Relaxed crystal structures

GaF3 (R-3c), no spin, relaxed in r2SCAN+U:
{"group": "R-3c", "cell": {"a": 4.936, "c": 13.104}, "sites": [["Ga", "6b", 0, 0, 0], ["F", "18e", 0.3807, 0, 0.25]]}

CoF2 (I-42d), relaxed in r2SCAN+U:
{"group": "I-42d", "cell": {"a": 5.945, "c": 7.639}, "sites": [["Co", "4a", 0, 0, 0], ["F", "8d", 0.1277, 0.25, 0.125]]}

ZnF2 (I-42d), relaxed in r2SCAN+U:
{"group": "I-42d", "cell": {"a": 5.803, "c": 8.355}, "sites": [["Zn", "4a", 0, 0, 0], ["F", "8d", 0.1094, 0.25, 0.125]]}

ZnF2 (P42/mnm), no spin, relaxed in r2SCAN+U:
{"group": "P4_2/mnm", "cell": {"a": 4.704, "c": 3.127}, "sites": [["Zn", "2a", 0, 0, 0], ["F", "4f", 0.3032, 0.3032, 0]]}

CoF (Fm-3m), relaxed in r2SCAN+U:
{"group": "Fm-3m", "cell": {"a": 4.493}, "sites": [["Co", "4a", 0, 0, 0], ["F", "4b", 0.5, 0.5, 0.5]]}

CoF (P1), relaxed in r2SCAN+U:
{"group": "P1", "cell": {"a": 5.06, "b": 5.067, "c": 5.277, "alpha": 103.31, "beta": 113.44, "gamma": 108.43}, "sites": [["Co", "1a", 0, 0, 0], ["Co", "1a", 0.0081, 0.4654, 0.2825], ["Co", "1a", 0.2665, 0.4775, 0.9635], ["Co", "1a", 0.6677, 0.2295, 0.7209], ["F", "1a", 0.2812, 0.3155, 0.5813], ["F", "1a", 0.3679, 0.8977, 0.2754], ["F", "1a", 0.7476, 0.6972, 0.1158], ["F", "1a", 0.951, 0.6204, 0.6636]]}

Co3F4 (Fd-3m), relaxed in r2SCAN+U:
{"group": "Fd-3m", "origin": 2, "cell": {"a": 8.888}, "sites": [["Co", "8a", 0.125, 0.125, 0.125], ["Co", "16d", 0.5, 0.5, 0.5], ["F", "32e", 0.2511, 0.2511, 0.2511]]}

Co2F3 (R-3c), relaxed in r2SCAN+U:
{"group": "R-3c", "cell": {"a": 5.539, "c": 12.838}, "sites": [["Co", "12c", 0, 0, 0.1561], ["F", "18e", 0.3264, 0, 0.25]]}

Co2F3 (C2/c), relaxed in r2SCAN+U:
{"group": "C2/c", "cell": {"a": 9.674, "b": 5.184, "c": 5.781, "beta": 126.25}, "sites": [["Co", "4c", 0.25, 0.25, 0], ["Co", "4e", 0, 0.2303, 0.25], ["F", "4e", 0, 0.6426, 0.25], ["F", "8f", 0.2102, 0.0935, 0.6412]]}
